Relaxed point defects in Sn2Li2HgF12 (Cmm2)

Each is one defect in a periodic cell, named by the atoms that it adds and removes. Nearby atoms may have rearranged, and its site needn't be the most stable one. Unless it was free, the lattice is the bulk crystal's, which may come from another functional.

Mg in place of one Li atom (F48Hg4Li7MgSn8, charge +1), loosely relaxed in r2SCAN+rVV10:
68
Lattice="-6.9525 -6.9093 0 6.9525 -6.9093 0 0 -6.9093 9.2552" pbc="T T T"
F -2.35 -10.672 1.439
F 2.225 -10.7 1.414
F -4.756 -10.133 1.434
F 4.587 -9.913 1.436
F 5.794 -6.955 1.404
F -5.73 -6.832 1.401
Hg -0.079 -10.388 1.493
F -1.179 -6.978 1.47
Hg -3.483 -6.88 1.46
F 1.242 -6.864 1.531
Hg 3.568 -6.936 1.479
Hg -0.115 -3.412 1.481
Li 0.04 -13.806 3.109
Li -3.521 -10.377 3.265
Li 3.429 -10.347 3.285
F 0.004 -8.989 3.322
Li 0.012 -6.906 3.265
F -0.041 -4.822 3.311
F 0.003 -15.894 3.386
F -3.446 -12.471 3.377
F 3.448 -12.454 3.367
F -0.024 -11.738 3.392
F -3.532 -8.253 3.357
F 3.46 -8.261 3.393
F -4.984 -10.412 4.647
F 1.97 -10.35 4.648
F 4.955 -10.362 4.644
F -1.994 -10.325 4.646
F -1.489 -6.921 4.647
F -1.455 -13.833 4.698
F 1.424 -13.801 4.694
F 1.458 -6.881 4.663
Sn -0.014 -17.31 4.87
Sn -3.511 -13.811 4.91
Sn 3.48 -13.817 4.888
Sn -0.011 -10.323 4.878
F 0.001 -15.789 6.101
Mg -0.026 -13.819 6.086
F -3.367 -12.317 6.123
F 3.409 -12.32 6.102
F -0.038 -11.848 6.104
Li -3.464 -10.354 6.112
Li 3.487 -10.363 6.119
F -0.006 -8.839 6.108
F -3.585 -8.404 6.1
F 3.541 -8.394 6.128
Li -0.018 -6.906 6.055
F -0.052 -4.973 6.103
F -5.55 -13.767 7.608
F 1.286 -13.792 7.584
F -4.822 -10.575 7.628
F 2.109 -10.238 7.616
F 5.543 -13.857 7.697
F -1.243 -13.845 7.671
F 4.792 -10.549 7.731
F -2.154 -10.075 7.73
Sn 0.037 -6.898 8.98
F -0.023 -18.759 9.079
F 0.095 -15.784 9.121
Sn 0.079 -13.824 9.14
F 0.031 -11.862 9.131
Sn 3.391 -10.393 9.061
Sn -3.544 -10.32 9.059
F 0.156 -8.853 9.091
F -3.175 -15.367 9.177
F 2.886 -15.328 9.191
F 3.012 -12.329 9.183
F -2.96 -12.204 9.226

Mg in place of one Li atom (F48Hg4Li7MgSn8, charge -1), loosely relaxed in r2SCAN+rVV10:
68
Lattice="-6.9525 -6.9093 0 6.9525 -6.9093 0 0 -6.9093 9.2552" pbc="T T T"
Sn -3.682 -10.273 0.177
F -3.69 -8.298 0.213
F 3.578 -5.336 0.181
F 0.185 -2.154 0.19
Hg -1.048 -4.305 0.882
F -0.741 -7.786 1.049
F 4.197 -9.418 1.241
Hg -2.737 -6.349 1.173
Hg -0.393 -10.325 1.292
F -5.4 -6.901 1.447
F -0.918 -13.845 1.592
F 1.931 -10.159 1.562
Hg 3.841 -7.054 1.634
F 1.485 -6.996 1.656
F 1.98 -3.544 1.655
F -2.521 -10.319 1.91
Li 0.461 -14.189 2.952
F -3.434 -7.953 3.079
F -0.108 -15.961 3.243
F 3.316 -12.213 3.339
F -0.047 -11.644 3.28
Li -3.783 -10.55 3.285
Li 3.221 -10.242 3.257
F -0.054 -8.948 3.335
Li 0.14 -6.925 3.332
F -0.038 -4.946 3.282
F -3.565 -12.52 3.482
F 3.342 -8.274 3.555
F 1.409 -13.808 4.563
F -5.057 -10.382 4.6
F 4.85 -10.365 4.596
F -1.464 -6.813 4.594
Sn 3.483 -13.693 4.683
F -2.076 -10.406 4.665
Sn 6.856 -10.431 4.681
F 1.909 -10.303 4.742
F -1.578 -13.804 4.769
Sn -0.089 -10.326 4.791
F 1.384 -6.907 4.833
Sn -3.595 -13.812 5.049
F -0.131 -15.804 5.935
F -3.425 -8.323 5.857
Mg -0.056 -13.843 5.989
F -0.067 -11.866 6.025
F 3.464 -12.319 6.056
Li 3.373 -10.38 6.076
Li -3.352 -10.263 6.08
F -0.161 -8.932 6.128
F -0.166 -4.88 6.071
F -3.404 -12.311 6.248
Li -0.185 -6.876 6.224
F 3.563 -8.403 6.256
F 1.466 -13.918 7.18
F -4.827 -10.18 7.184
F 1.374 -7.082 7.55
F 2.394 -10.33 7.705
F -0.9 -13.88 7.806
F 5.698 -14.023 7.976
F -2.392 -10.119 7.98
F -1.891 -17.047 8.622
F 0.733 -16.086 8.833
Sn 2.865 -16.919 8.982
F 2.806 -14.863 8.957
Sn 0.707 -14.076 9.017
F 0.9 -12.126 9.045
F -4.201 -11.962 9.075
F 0.13 -18.945 9.164
Sn -6.656 -14.022 9.168

Mg in place of one Li atom (F48Hg4Li7MgSn8, charge +1), relaxed in HSE06:
68
Lattice="-6.9525 -6.9093 0 6.9525 -6.9093 0 0 -6.9093 9.2552" pbc="T T T"
F -2.34 -10.654 1.428
F 2.231 -10.689 1.401
F -4.751 -10.138 1.421
F 4.602 -9.916 1.42
F 5.787 -6.952 1.399
Hg -3.486 -6.882 1.449
F -5.726 -6.829 1.39
Hg -0.071 -10.389 1.491
F -1.186 -6.969 1.462
F 1.237 -6.872 1.519
Hg 3.565 -6.937 1.474
Hg -0.106 -3.417 1.48
Li 0.039 -13.806 3.115
Li -3.521 -10.378 3.271
Li 3.432 -10.345 3.296
F 0.003 -9 3.319
Li 0.012 -6.906 3.27
F -0.044 -4.813 3.311
F -0.001 -15.908 3.384
F -3.448 -12.485 3.374
F 3.45 -12.467 3.362
F -0.024 -11.726 3.391
F 3.464 -8.251 3.388
F -3.536 -8.242 3.352
F -4.995 -10.412 4.644
F 1.959 -10.352 4.647
F 4.963 -10.365 4.647
F -1.987 -10.321 4.645
F -1.498 -6.924 4.644
F -1.459 -13.832 4.703
F 1.425 -13.8 4.694
F 1.468 -6.883 4.665
Sn -0.015 -17.313 4.868
Sn -3.51 -13.812 4.906
Sn 3.479 -13.818 4.88
Sn -0.013 -10.32 4.876
F -0.002 -15.789 6.09
Mg -0.026 -13.818 6.094
F -3.358 -12.322 6.103
F 3.404 -12.331 6.085
F -0.042 -11.845 6.095
Li -3.468 -10.355 6.11
Li 3.483 -10.366 6.122
F -0.005 -8.842 6.092
F -3.591 -8.399 6.08
F 3.543 -8.39 6.11
Li -0.019 -6.904 6.055
F -0.052 -4.967 6.089
F -5.563 -13.764 7.623
F 1.278 -13.793 7.596
F -4.809 -10.585 7.641
F 2.119 -10.232 7.631
F 5.556 -13.864 7.708
F -1.243 -13.841 7.677
F 4.779 -10.554 7.734
F -2.165 -10.074 7.732
Sn 0.035 -6.899 8.984
F -0.03 -18.774 9.1
F 0.089 -15.771 9.141
Sn 0.071 -13.823 9.146
Sn 3.395 -10.392 9.062
Sn -3.538 -10.319 9.058
F 0.159 -8.839 9.115
F -3.181 -15.374 9.189
F 2.901 -15.336 9.201
F 3.031 -12.319 9.2
F -2.965 -12.192 9.247
F 0.033 -11.875 9.153

Mg in place of one Li atom (F48Hg4Li7MgSn8, atomic moments summing to 0.7 μB), loosely relaxed in HSE06:
68
Lattice="-6.9525 -6.9093 0 6.9525 -6.9093 0 0 -6.9093 9.2552" pbc="T T T"
F -3.807 -8.462 0.026
F 3.424 -5.481 0.008
F -2.944 -4.954 0.061
F 0.393 -1.955 0.124
F 4.476 -9.193 1.09
F -0.971 -7.009 1.306
Hg -3.18 -6.792 1.308
Hg -0.552 -3.818 1.307
F 2.217 -10.41 1.385
F -5.482 -6.625 1.374
F -0.963 -13.751 1.507
Hg -0.165 -10.532 1.475
F -2.423 -10.334 1.506
Hg 3.729 -7.019 1.565
F 2.08 -3.61 1.569
F 1.397 -7.064 1.66
Li 0.223 -14.016 3.047
Li -3.684 -10.4 3.179
F -3.592 -8.158 3.22
F 0.018 -15.957 3.328
F 3.449 -12.402 3.298
F -0.018 -9.042 3.307
Li 0.091 -6.943 3.29
F -3.492 -12.525 3.431
F -0.059 -11.73 3.403
F -0.008 -4.973 3.418
Li 3.329 -10.314 3.473
F 3.38 -8.299 3.493
F 1.378 -13.755 4.611
F 4.923 -10.364 4.624
F -2.047 -10.315 4.631
F -1.54 -6.971 4.609
F -1.536 -13.857 4.723
F -4.991 -10.432 4.659
F 1.901 -10.383 4.718
Sn -0.032 -17.332 4.784
Sn 3.428 -13.789 4.777
F 1.425 -6.912 4.779
Sn -0.077 -10.321 4.878
Sn -3.565 -13.826 4.981
F -0.065 -15.803 6.015
F 3.475 -12.346 6.042
Li -3.517 -10.358 6.028
F -3.661 -8.387 5.953
Mg -0.107 -13.824 6.069
F -0.159 -11.85 6.089
F -0.055 -8.855 6.11
Li -0.141 -6.871 6.133
F -0.135 -4.907 6.114
F -3.353 -12.336 6.176
F 3.549 -8.391 6.202
Li 3.565 -10.382 6.276
F 1.369 -13.859 7.316
F 2.05 -17.426 7.578
F -5.506 -13.752 7.59
F 2.088 -10.417 7.599
F -2.304 -9.918 7.613
F 5.677 -14.01 7.845
F -1.055 -13.865 7.823
F -2.28 -17.263 7.935
F 0 -18.823 9.031
Sn 3.282 -16.965 8.968
F 2.571 -15.085 9.015
F 0.126 -15.928 9.108
Sn 0.5 -14.014 9.095
Sn -6.735 -13.873 9.068
F 0.686 -12.088 9.116
Sn 3.188 -10.429 9.188

Mg in place of one Li atom (F48Hg4Li7MgSn8, charge -1), loosely relaxed in HSE06:
68
Lattice="-6.9525 -6.9093 0 6.9525 -6.9093 0 0 -6.9093 9.2552" pbc="T T T"
Sn -3.673 -10.267 0.174
F -3.671 -8.302 0.221
F 3.589 -5.325 0.201
F 0.179 -2.135 0.189
Hg -1.027 -4.292 0.891
F -0.739 -7.784 1.042
Hg -2.723 -6.33 1.137
F 4.193 -9.422 1.226
Hg -0.391 -10.319 1.288
F -5.419 -6.902 1.441
F 1.936 -10.155 1.541
F -0.927 -13.854 1.602
Hg 3.832 -7.059 1.619
F 1.479 -7.006 1.637
F 1.995 -3.543 1.629
F -2.516 -10.317 1.906
Li 0.464 -14.212 2.951
F -3.432 -7.934 3.085
F -0.113 -15.983 3.246
F 3.317 -12.214 3.34
F -0.043 -11.626 3.287
Li -3.779 -10.555 3.281
Li 3.214 -10.241 3.27
F -0.052 -8.95 3.345
Li 0.154 -6.931 3.347
F -0.023 -4.951 3.296
F -3.564 -12.538 3.485
F 3.349 -8.267 3.555
F 1.41 -13.814 4.561
F -5.058 -10.378 4.588
F 4.859 -10.373 4.605
F -1.468 -6.809 4.6
Sn 3.486 -13.69 4.677
F -2.07 -10.409 4.676
Sn 6.857 -10.435 4.682
F -1.583 -13.806 4.787
Sn -0.093 -10.324 4.794
F 1.898 -10.294 4.753
F 1.396 -6.913 4.848
Sn -3.591 -13.816 5.051
F -3.418 -8.314 5.841
F -0.141 -15.806 5.927
Mg -0.055 -13.844 5.996
F 3.467 -12.324 6.044
F -0.071 -11.863 6.024
Li 3.37 -10.38 6.086
Li -3.36 -10.261 6.083
F -0.169 -8.934 6.119
F -0.157 -4.874 6.07
F -3.412 -12.319 6.235
F 3.563 -8.398 6.249
Li -0.189 -6.876 6.232
F 1.461 -13.931 7.186
F -4.82 -10.171 7.194
F 1.362 -7.078 7.574
F 2.399 -10.334 7.718
F -0.913 -13.876 7.806
F 5.696 -14.014 7.985
F -2.39 -10.12 7.971
F -1.895 -17.057 8.611
F 0.731 -16.088 8.825
F 2.803 -14.869 8.947
Sn 2.873 -16.913 8.975
Sn 0.698 -14.087 9.012
F 0.885 -12.153 9.034
F -4.2 -11.942 9.067
F 0.115 -18.946 9.189
Sn -6.668 -14.011 9.175
